Relaxed crystal structures

AgInSeS (I212121), relaxed in HSEsol:
{"group": "I2_12_12_1", "cell": {"a": 5.868, "b": 6.022, "c": 11.503}, "sites": [["Ag", "4c", 0, 0.25, 0.1085], ["In", "4c", 0, 0.25, 0.624], ["Se", "4a", 0.7535, 0, 0.25], ["S", "4b", 0.25, 0.9805, 0]]}

Ag16In15AsSe16S16 (C2), relaxed in HSEsol:
{"group": "C2", "cell": {"a": 11.968, "b": 22.899, "c": 13.205, "beta": 116.27}, "sites": [["Ag", "2a", 0, 0, 0], ["Ag", "2a", 0, 0.4969, 0], ["Ag", "2b", 0, 0.1345, 0.5], ["Ag", "2b", 0, 0.6384, 0.5], ["Ag", "4c", 0.1056, 0.884, 0.2318], ["Ag", "4c", 0.1233, 0.3856, 0.2584], ["Ag", "4c", 0.1258, 0.2472, 0.7471], ["Ag", "4c", 0.1266, 0.747, 0.7502], ["Ag", "4c", 0.2438, 0.4938, 0.5044], ["Ag", "4c", 0.2494, 0.1382, 0.9957], ["In", "2a", 0, 0.2532, 0], ["In", "2a", 0, 0.7511, 0], ["In", "2b", 0, 0.8803, 0.5], ["In", "4c", 0.1223, 0.6279, 0.2524], ["In", "4c", 0.1248, 0.1303, 0.2512], ["In", "4c", 0.1261, 0.0031, 0.7487], ["In", "4c", 0.1319, 0.5018, 0.7517], ["In", "4c", 0.2443, 0.3797, 0.9995], ["In", "4c", 0.25, 0.2539, 0.504], ["As", "2b", 0, 0.3868, 0.5], ["Se", "4c", 0.0571, 0.3179, 0.3845], ["Se", "4c", 0.0585, 0.5637, 0.3775], ["Se", "4c", 0.061, 0.8164, 0.3728], ["Se", "4c", 0.0647, 0.0646, 0.3766], ["Se", "4c", 0.1852, 0.3167, 0.129], ["Se", "4c", 0.1866, 0.5662, 0.1252], ["Se", "4c", 0.1876, 0.0688, 0.1226], ["Se", "4c", 0.188, 0.8146, 0.1221], ["S", "4c", 0.0526, 0.1925, 0.8723], ["S", "4c", 0.0533, 0.6904, 0.8729], ["S", "4c", 0.0686, 0.4411, 0.873], ["S", "4c", 0.0808, 0.9434, 0.8819], ["S", "4c", 0.1793, 0.9412, 0.6229], ["S", "4c", 0.197, 0.189, 0.625], ["S", "4c", 0.1982, 0.4362, 0.6419], ["S", "4c", 0.1986, 0.6925, 0.6236]]}

HoAg16In15Se16S16 (C2), relaxed in HSEsol:
{"group": "C2", "cell": {"a": 11.967, "b": 23.181, "c": 13.213, "beta": 116.82}, "sites": [["Ag", "2a", 0, 0, 0], ["Ag", "2a", 0, 0.4962, 0], ["Ag", "2b", 0, 0.3592, 0.5], ["Ag", "2b", 0, 0.8585, 0.5], ["Ag", "4c", 0.1208, 0.7491, 0.7481], ["Ag", "4c", 0.124, 0.25, 0.7527], ["Ag", "4c", 0.1261, 0.1092, 0.2484], ["Ag", "4c", 0.1274, 0.6097, 0.2515], ["Ag", "4c", 0.2492, 0.5021, 0.5029], ["Ag", "4c", 0.2495, 0.3587, 0.0014], ["Ho", "2a", 0, 0.2459, 0], ["In", "2a", 0, 0.7427, 0], ["In", "2b", 0, 0.1168, 0.5], ["In", "2b", 0, 0.6167, 0.5], ["In", "4c", 0.1239, 0.993, 0.7488], ["In", "4c", 0.1247, 0.4928, 0.7496], ["In", "4c", 0.1253, 0.8666, 0.2497], ["In", "4c", 0.1305, 0.3691, 0.2576], ["In", "4c", 0.2461, 0.6144, 0.0015], ["In", "4c", 0.249, 0.2427, 0.4997], ["Se", "4c", 0.0613, 0.679, 0.8741], ["Se", "4c", 0.0622, 0.4282, 0.8734], ["Se", "4c", 0.063, 0.9298, 0.8757], ["Se", "4c", 0.0659, 0.1763, 0.8736], ["Se", "4c", 0.1828, 0.932, 0.6179], ["Se", "4c", 0.187, 0.1802, 0.6265], ["Se", "4c", 0.1867, 0.4296, 0.6237], ["Se", "4c", 0.1881, 0.6796, 0.6261], ["S", "4c", 0.0522, 0.555, 0.3747], ["S", "4c", 0.0526, 0.0556, 0.3742], ["S", "4c", 0.0721, 0.3047, 0.3752], ["S", "4c", 0.0743, 0.8048, 0.3758], ["S", "4c", 0.1776, 0.8047, 0.1243], ["S", "4c", 0.1859, 0.3076, 0.1352], ["S", "4c", 0.194, 0.5522, 0.1257], ["S", "4c", 0.1985, 0.0541, 0.1241]]}

Ag16In15AlSe16S16 (C2), relaxed in HSEsol:
{"group": "C2", "cell": {"a": 11.949, "b": 22.961, "c": 13.194, "beta": 116.88}, "sites": [["Ag", "2a", 0, 0, 0], ["Ag", "2a", 0, 0.4987, 0], ["Ag", "2b", 0, 0.3612, 0.5], ["Ag", "2b", 0, 0.8561, 0.5], ["Ag", "4c", 0.124, 0.1096, 0.2547], ["Ag", "4c", 0.1247, 0.7506, 0.7507], ["Ag", "4c", 0.1274, 0.2474, 0.7482], ["Ag", "4c", 0.1302, 0.6104, 0.2518], ["Ag", "4c", 0.2449, 0.0029, 0.4998], ["Ag", "4c", 0.2468, 0.8606, 0.9981], ["In", "2a", 0, 0.2431, 0], ["In", "2a", 0, 0.7431, 0], ["In", "2b", 0, 0.6168, 0.5], ["In", "4c", 0.1246, 0.3663, 0.2511], ["In", "4c", 0.1246, 0.4934, 0.7484], ["In", "4c", 0.1254, 0.9941, 0.7465], ["In", "4c", 0.1267, 0.8666, 0.2516], ["In", "4c", 0.2445, 0.2411, 0.4987], ["In", "4c", 0.2494, 0.6162, 0.9978], ["Al", "2b", 0, 0.1148, 0.5], ["Se", "4c", 0.0598, 0.6794, 0.8725], ["Se", "4c", 0.0609, 0.9311, 0.8724], ["Se", "4c", 0.0628, 0.1794, 0.8745], ["Se", "4c", 0.0639, 0.4296, 0.8751], ["Se", "4c", 0.1749, 0.1748, 0.6167], ["Se", "4c", 0.1854, 0.9287, 0.6215], ["Se", "4c", 0.1882, 0.4315, 0.6214], ["Se", "4c", 0.1881, 0.6801, 0.6268], ["S", "4c", 0.0466, 0.0591, 0.3821], ["S", "4c", 0.0539, 0.5554, 0.375], ["S", "4c", 0.0691, 0.3044, 0.3745], ["S", "4c", 0.0764, 0.8028, 0.3759], ["S", "4c", 0.1778, 0.3052, 0.125], ["S", "4c", 0.179, 0.8046, 0.1257], ["S", "4c", 0.1964, 0.0551, 0.1275], ["S", "4c", 0.1967, 0.5544, 0.1236]]}

Ag16In15AsSe16S16 (C2), relaxed in r2SCAN:
{"group": "C2", "cell": {"a": 12.16, "b": 23.095, "c": 13.346, "beta": 116.54}, "sites": [["Ag", "2a", 0, 0, 0], ["Ag", "2a", 0, 0.4974, 0], ["Ag", "2b", 0, 0.1373, 0.5], ["Ag", "2b", 0, 0.6419, 0.5], ["Ag", "4c", 0.1088, 0.8877, 0.2332], ["Ag", "4c", 0.1238, 0.3883, 0.2586], ["Ag", "4c", 0.1257, 0.247, 0.7477], ["Ag", "4c", 0.1257, 0.748, 0.7499], ["Ag", "4c", 0.2437, 0.4944, 0.503], ["Ag", "4c", 0.2497, 0.1412, 0.9963], ["In", "2a", 0, 0.2554, 0], ["In", "2a", 0, 0.7535, 0], ["In", "2b", 0, 0.8816, 0.5], ["In", "4c", 0.1227, 0.6295, 0.2522], ["In", "4c", 0.1251, 0.1315, 0.251], ["In", "4c", 0.126, 0.0054, 0.7489], ["In", "4c", 0.1307, 0.5043, 0.7517], ["In", "4c", 0.2448, 0.381, 0.9994], ["In", "4c", 0.2498, 0.256, 0.5032], ["As", "2b", 0, 0.3873, 0.5], ["Se", "4c", 0.0569, 0.3191, 0.3822], ["Se", "4c", 0.0592, 0.566, 0.378], ["Se", "4c", 0.0617, 0.8185, 0.3726], ["Se", "4c", 0.0652, 0.0664, 0.377], ["Se", "4c", 0.1858, 0.3185, 0.1291], ["Se", "4c", 0.1864, 0.5681, 0.1246], ["Se", "4c", 0.1873, 0.0703, 0.1221], ["Se", "4c", 0.1885, 0.8165, 0.1232], ["S", "4c", 0.0516, 0.194, 0.8728], ["S", "4c", 0.0522, 0.6924, 0.873], ["S", "4c", 0.0696, 0.4429, 0.873], ["S", "4c", 0.0807, 0.9449, 0.8811], ["S", "4c", 0.1781, 0.9431, 0.6233], ["S", "4c", 0.1941, 0.4387, 0.6394], ["S", "4c", 0.1978, 0.191, 0.6247], ["S", "4c", 0.1992, 0.6943, 0.6241]]}

Ag15CdIn15SnSe16S16 (C2), no spin, relaxed in HSEsol:
{"group": "C2", "cell": {"a": 11.96, "b": 23.056, "c": 13.213, "beta": 115.97}, "sites": [["Cd", "2a", 0, 0.0034, 0], ["Ag", "2a", 0, 0.4957, 0], ["Ag", "2b", 0, 0.1381, 0.5], ["Ag", "2b", 0, 0.6345, 0.5], ["Ag", "4c", 0.097, 0.8797, 0.2276], ["Ag", "4c", 0.1255, 0.3847, 0.2608], ["Ag", "4c", 0.122, 0.2469, 0.7396], ["Ag", "4c", 0.1291, 0.7477, 0.7518], ["Ag", "4c", 0.2459, 0.4964, 0.503], ["Ag", "4c", 0.2501, 0.1408, 0.9886], ["In", "2a", 0, 0.2545, 0], ["In", "2a", 0, 0.7501, 0], ["In", "2b", 0, 0.881, 0.5], ["In", "4c", 0.1209, 0.6278, 0.2524], ["In", "4c", 0.1227, 0.1327, 0.2515], ["In", "4c", 0.126, 0.0045, 0.7487], ["In", "4c", 0.1379, 0.502, 0.7548], ["In", "4c", 0.2398, 0.3784, 0.9918], ["In", "4c", 0.2511, 0.2534, 0.4992], ["Sn", "2b", 0, 0.3965, 0.5], ["Se", "4c", 0.0625, 0.3147, 0.3816], ["Se", "4c", 0.0552, 0.5618, 0.3735], ["Se", "4c", 0.0591, 0.8152, 0.3742], ["Se", "4c", 0.0612, 0.067, 0.3752], ["Se", "4c", 0.1859, 0.3178, 0.1266], ["Se", "4c", 0.1849, 0.5656, 0.1249], ["Se", "4c", 0.1866, 0.0727, 0.1188], ["Se", "4c", 0.188, 0.8123, 0.1243], ["S", "4c", 0.0527, 0.194, 0.8724], ["S", "4c", 0.0543, 0.69, 0.8733], ["S", "4c", 0.0671, 0.4412, 0.8708], ["S", "4c", 0.0848, 0.9436, 0.8871], ["S", "4c", 0.1781, 0.9419, 0.6243], ["S", "4c", 0.2017, 0.1888, 0.6243], ["S", "4c", 0.2253, 0.443, 0.6576], ["S", "4c", 0.1941, 0.6898, 0.6246]]}

Ag15PbCdIn15Se16S16 (C2), no spin, relaxed in HSEsol:
{"group": "C2", "cell": {"a": 11.975, "b": 23.233, "c": 13.206, "beta": 116.45}, "sites": [["Cd", "2a", 0, 0.0017, 0], ["Ag", "2a", 0, 0.4938, 0], ["Ag", "2b", 0, 0.1389, 0.5], ["Ag", "2b", 0, 0.6304, 0.5], ["Ag", "4c", 0.1089, 0.882, 0.2388], ["Ag", "4c", 0.1266, 0.385, 0.2575], ["Ag", "4c", 0.127, 0.244, 0.745], ["Ag", "4c", 0.1285, 0.747, 0.7517], ["Ag", "4c", 0.2517, 0.4977, 0.4998], ["Ag", "4c", 0.2516, 0.1397, 0.9894], ["In", "2a", 0, 0.2542, 0], ["In", "2a", 0, 0.7512, 0], ["In", "2b", 0, 0.8797, 0.5], ["In", "4c", 0.1216, 0.6281, 0.2504], ["In", "4c", 0.1232, 0.1317, 0.2502], ["In", "4c", 0.1256, 0.0042, 0.7499], ["In", "4c", 0.1352, 0.5027, 0.755], ["In", "4c", 0.2428, 0.3778, 0.9923], ["In", "4c", 0.2538, 0.251, 0.4966], ["Pb", "2b", 0, 0.387, 0.5], ["Se", "4c", 0.0659, 0.3092, 0.3694], ["Se", "4c", 0.0583, 0.5622, 0.372], ["Se", "4c", 0.06, 0.8148, 0.3746], ["Se", "4c", 0.0595, 0.068, 0.3744], ["Se", "4c", 0.1876, 0.3173, 0.1253], ["Se", "4c", 0.1839, 0.5649, 0.1236], ["Se", "4c", 0.1862, 0.0715, 0.1176], ["Se", "4c", 0.1874, 0.8135, 0.1268], ["S", "4c", 0.0529, 0.1925, 0.8749], ["S", "4c", 0.054, 0.6905, 0.8744], ["S", "4c", 0.0689, 0.4406, 0.8714], ["S", "4c", 0.0802, 0.9424, 0.8839], ["S", "4c", 0.177, 0.9414, 0.6257], ["S", "4c", 0.2025, 0.1891, 0.6238], ["S", "4c", 0.2157, 0.4472, 0.6489], ["S", "4c", 0.1909, 0.6874, 0.6256]]}

Ag16CdIn14TeSe16S16 (C2), no spin, relaxed in HSEsol:
{"group": "C2", "cell": {"a": 11.942, "b": 23.04, "c": 13.253, "beta": 116.27}, "sites": [["Ag", "2a", 0, -0.0023, 0], ["Ag", "2a", 0, 0.5, 0], ["Ag", "2b", 0, 0.1347, 0.5], ["Ag", "2b", 0, 0.6382, 0.5], ["Ag", "4c", 0.1036, 0.8837, 0.2272], ["Ag", "4c", 0.1236, 0.3863, 0.2531], ["Ag", "4c", 0.1321, 0.2464, 0.7531], ["Ag", "4c", 0.1256, 0.7473, 0.7494], ["Ag", "4c", 0.2468, 0.4952, 0.5043], ["Ag", "4c", 0.2514, 0.1391, 0.9984], ["In", "2a", 0, 0.2535, 0], ["Cd", "2a", 0, 0.7505, 0], ["In", "2b", 0, 0.881, 0.5], ["In", "4c", 0.1186, 0.6293, 0.2505], ["In", "4c", 0.1246, 0.1306, 0.2512], ["In", "4c", 0.128, 0.0038, 0.7497], ["In", "4c", 0.1306, 0.5047, 0.756], ["In", "4c", 0.2435, 0.3796, 0.9966], ["In", "4c", 0.2557, 0.2524, 0.508], ["Te", "2b", 0, 0.3887, 0.5], ["Se", "4c", 0.0596, 0.3161, 0.3796], ["Se", "4c", 0.0598, 0.5639, 0.3782], ["Se", "4c", 0.0612, 0.8181, 0.3725], ["Se", "4c", 0.0635, 0.0652, 0.3757], ["Se", "4c", 0.1855, 0.3168, 0.1276], ["Se", "4c", 0.1875, 0.5679, 0.1263], ["Se", "4c", 0.1844, 0.0689, 0.1216], ["Se", "4c", 0.1896, 0.8162, 0.1226], ["S", "4c", 0.0519, 0.1925, 0.8726], ["S", "4c", 0.0542, 0.6904, 0.8695], ["S", "4c", 0.0677, 0.4428, 0.8738], ["S", "4c", 0.0831, 0.9438, 0.8815], ["S", "4c", 0.1793, 0.9416, 0.6232], ["S", "4c", 0.197, 0.1892, 0.6253], ["S", "4c", 0.2023, 0.4397, 0.6453], ["S", "4c", 0.1986, 0.6928, 0.6233]]}

Ag16In15SbSe16S16 (C2), relaxed in HSEsol:
{"group": "C2", "cell": {"a": 11.979, "b": 22.927, "c": 13.224, "beta": 116.09}, "sites": [["Ag", "2a", 0, 0, 0], ["Ag", "2a", 0, 0.4963, 0], ["Ag", "2b", 0, 0.1351, 0.5], ["Ag", "2b", 0, 0.6363, 0.5], ["Ag", "4c", 0.0978, 0.8814, 0.2265], ["Ag", "4c", 0.125, 0.3854, 0.2575], ["Ag", "4c", 0.1267, 0.2467, 0.7457], ["Ag", "4c", 0.1274, 0.7468, 0.7506], ["Ag", "4c", 0.2454, 0.4949, 0.5058], ["Ag", "4c", 0.2498, 0.1392, 0.993], ["In", "2a", 0, 0.253, 0], ["In", "2a", 0, 0.7502, 0], ["In", "2b", 0, 0.8806, 0.5], ["In", "4c", 0.1218, 0.6273, 0.2527], ["In", "4c", 0.1243, 0.1304, 0.2503], ["In", "4c", 0.1267, 0.0029, 0.7492], ["In", "4c", 0.1365, 0.503, 0.7564], ["In", "4c", 0.2428, 0.3793, 0.9977], ["In", "4c", 0.2475, 0.7528, 0.4966], ["Sb", "2b", 0, 0.3922, 0.5], ["Se", "4c", 0.057, 0.5621, 0.376], ["Se", "4c", 0.0604, 0.3157, 0.3816], ["Se", "4c", 0.06, 0.8159, 0.3731], ["Se", "4c", 0.0628, 0.0651, 0.3752], ["Se", "4c", 0.1853, 0.3163, 0.1279], ["Se", "4c", 0.1855, 0.0704, 0.1192], ["Se", "4c", 0.1859, 0.5658, 0.1254], ["Se", "4c", 0.1876, 0.8136, 0.1218], ["S", "4c", 0.0523, 0.1929, 0.8716], ["S", "4c", 0.0531, 0.6898, 0.8726], ["S", "4c", 0.0679, 0.4408, 0.8721], ["S", "4c", 0.0839, 0.9435, 0.8843], ["S", "4c", 0.1791, 0.9414, 0.6224], ["S", "4c", 0.1968, 0.691, 0.6238], ["S", "4c", 0.1986, 0.1885, 0.6245], ["S", "4c", 0.2128, 0.4389, 0.6525]]}

YAg16In15Se16S16 (C2), relaxed in HSEsol:
{"group": "C2", "cell": {"a": 11.945, "b": 23.204, "c": 13.222, "beta": 116.74}, "sites": [["Ag", "2a", 0, 0, 0], ["Ag", "2a", 0, 0.4958, 0], ["Ag", "2b", 0, 0.3596, 0.5], ["Ag", "2b", 0, 0.859, 0.5], ["Ag", "4c", 0.1205, 0.7489, 0.7476], ["Ag", "4c", 0.1241, 0.2497, 0.7529], ["Ag", "4c", 0.1266, 0.1096, 0.2488], ["Ag", "4c", 0.1271, 0.6104, 0.2511], ["Ag", "4c", 0.2492, 0.5019, 0.503], ["Ag", "4c", 0.25, 0.3597, 0.0015], ["Y", "2a", 0, 0.2466, 0], ["In", "2a", 0, 0.7432, 0], ["In", "2b", 0, 0.1169, 0.5], ["In", "2b", 0, 0.6167, 0.5], ["In", "4c", 0.1245, 0.4931, 0.7495], ["In", "4c", 0.1239, 0.9934, 0.7487], ["In", "4c", 0.1255, 0.8667, 0.2498], ["In", "4c", 0.1311, 0.3693, 0.2581], ["In", "4c", 0.2457, 0.6142, 0.0015], ["In", "4c", 0.2488, 0.243, 0.4997], ["Se", "4c", 0.0618, 0.4283, 0.8729], ["Se", "4c", 0.0616, 0.6793, 0.8745], ["Se", "4c", 0.0624, 0.9302, 0.8752], ["Se", "4c", 0.0662, 0.176, 0.8733], ["Se", "4c", 0.1826, 0.9323, 0.6177], ["Se", "4c", 0.1869, 0.1804, 0.6262], ["Se", "4c", 0.1866, 0.4298, 0.6238], ["Se", "4c", 0.1879, 0.6798, 0.6257], ["S", "4c", 0.0529, 0.0557, 0.3743], ["S", "4c", 0.0526, 0.5552, 0.3747], ["S", "4c", 0.0717, 0.3048, 0.375], ["S", "4c", 0.0743, 0.805, 0.3759], ["S", "4c", 0.1779, 0.8049, 0.1243], ["S", "4c", 0.1877, 0.3083, 0.136], ["S", "4c", 0.1935, 0.5523, 0.1258], ["S", "4c", 0.1986, 0.0543, 0.1242]]}

Ag16BiIn15Se16S16 (C2), relaxed in HSEsol:
{"group": "C2", "cell": {"a": 11.951, "b": 23.194, "c": 13.236, "beta": 116.53}, "sites": [["Ag", "2a", 0, 0, 0], ["Ag", "2a", 0, 0.4969, 0], ["Ag", "2b", 0, 0.359, 0.5], ["Ag", "2b", 0, 0.8607, 0.5], ["Ag", "4c", 0.1141, 0.7481, 0.7404], ["Ag", "4c", 0.126, 0.2497, 0.7542], ["Ag", "4c", 0.126, 0.6111, 0.2505], ["Ag", "4c", 0.1298, 0.1083, 0.2498], ["Ag", "4c", 0.249, 0.5025, 0.5046], ["Ag", "4c", 0.2489, 0.8615, 0.9993], ["Bi", "2a", 0, 0.2477, 0], ["In", "2a", 0, 0.7438, 0], ["In", "2b", 0, 0.117, 0.5], ["In", "2b", 0, 0.6161, 0.5], ["In", "4c", 0.1228, 0.4925, 0.7496], ["In", "4c", 0.1244, 0.9937, 0.7484], ["In", "4c", 0.1264, 0.8669, 0.2508], ["In", "4c", 0.1331, 0.3688, 0.2578], ["In", "4c", 0.2451, 0.6142, 0.0003], ["In", "4c", 0.2466, 0.2432, 0.4985], ["Se", "4c", 0.0598, 0.4278, 0.8731], ["Se", "4c", 0.0605, 0.9307, 0.8736], ["Se", "4c", 0.0623, 0.6798, 0.8748], ["Se", "4c", 0.0644, 0.1746, 0.8706], ["Se", "4c", 0.1835, 0.9332, 0.6173], ["Se", "4c", 0.1854, 0.4296, 0.6236], ["Se", "4c", 0.1867, 0.1803, 0.6261], ["Se", "4c", 0.1878, 0.6791, 0.6246], ["S", "4c", 0.0524, 0.0559, 0.3741], ["S", "4c", 0.0527, 0.5552, 0.3742], ["S", "4c", 0.0702, 0.3046, 0.373], ["S", "4c", 0.0777, 0.8057, 0.3791], ["S", "4c", 0.1776, 0.8053, 0.1243], ["S", "4c", 0.1938, 0.5528, 0.126], ["S", "4c", 0.1997, 0.0534, 0.1241], ["S", "4c", 0.2001, 0.3093, 0.1413]]}

Ag16In15GaSe16S16 (C2), relaxed in HSEsol:
{"group": "C2", "cell": {"a": 11.954, "b": 22.958, "c": 13.199, "beta": 116.88}, "sites": [["Ag", "2a", 0, 0, 0], ["Ag", "2a", 0, 0.4992, 0], ["Ag", "2b", 0, 0.3611, 0.5], ["Ag", "2b", 0, 0.8564, 0.5], ["Ag", "4c", 0.1238, 0.1097, 0.2542], ["Ag", "4c", 0.1246, 0.7507, 0.7502], ["Ag", "4c", 0.1272, 0.248, 0.7485], ["Ag", "4c", 0.1293, 0.6106, 0.2516], ["Ag", "4c", 0.2461, 0.0025, 0.4998], ["Ag", "4c", 0.247, 0.8608, 0.9981], ["In", "2a", 0, 0.2433, 0], ["In", "2a", 0, 0.7433, 0], ["In", "2b", 0, 0.617, 0.5], ["In", "4c", 0.1247, 0.3666, 0.2509], ["In", "4c", 0.1248, 0.4936, 0.7489], ["In", "4c", 0.125, 0.9946, 0.746], ["In", "4c", 0.1263, 0.8667, 0.2514], ["In", "4c", 0.2447, 0.2413, 0.4987], ["In", "4c", 0.2494, 0.6165, 0.9981], ["Ga", "2b", 0, 0.1158, 0.5], ["Se", "4c", 0.0601, 0.6797, 0.8726], ["Se", "4c", 0.0612, 0.9313, 0.8723], ["Se", "4c", 0.0628, 0.1796, 0.8745], ["Se", "4c", 0.0637, 0.4299, 0.8754], ["Se", "4c", 0.1763, 0.1754, 0.6181], ["Se", "4c", 0.1855, 0.929, 0.6215], ["Se", "4c", 0.1879, 0.4313, 0.6219], ["Se", "4c", 0.1882, 0.6802, 0.6267], ["S", "4c", 0.0484, 0.0589, 0.3823], ["S", "4c", 0.0536, 0.5555, 0.3749], ["S", "4c", 0.0694, 0.3047, 0.3744], ["S", "4c", 0.0762, 0.803, 0.3759], ["S", "4c", 0.1779, 0.3053, 0.125], ["S", "4c", 0.1788, 0.8049, 0.1255], ["S", "4c", 0.1963, 0.0553, 0.1272], ["S", "4c", 0.1969, 0.5548, 0.124]]}
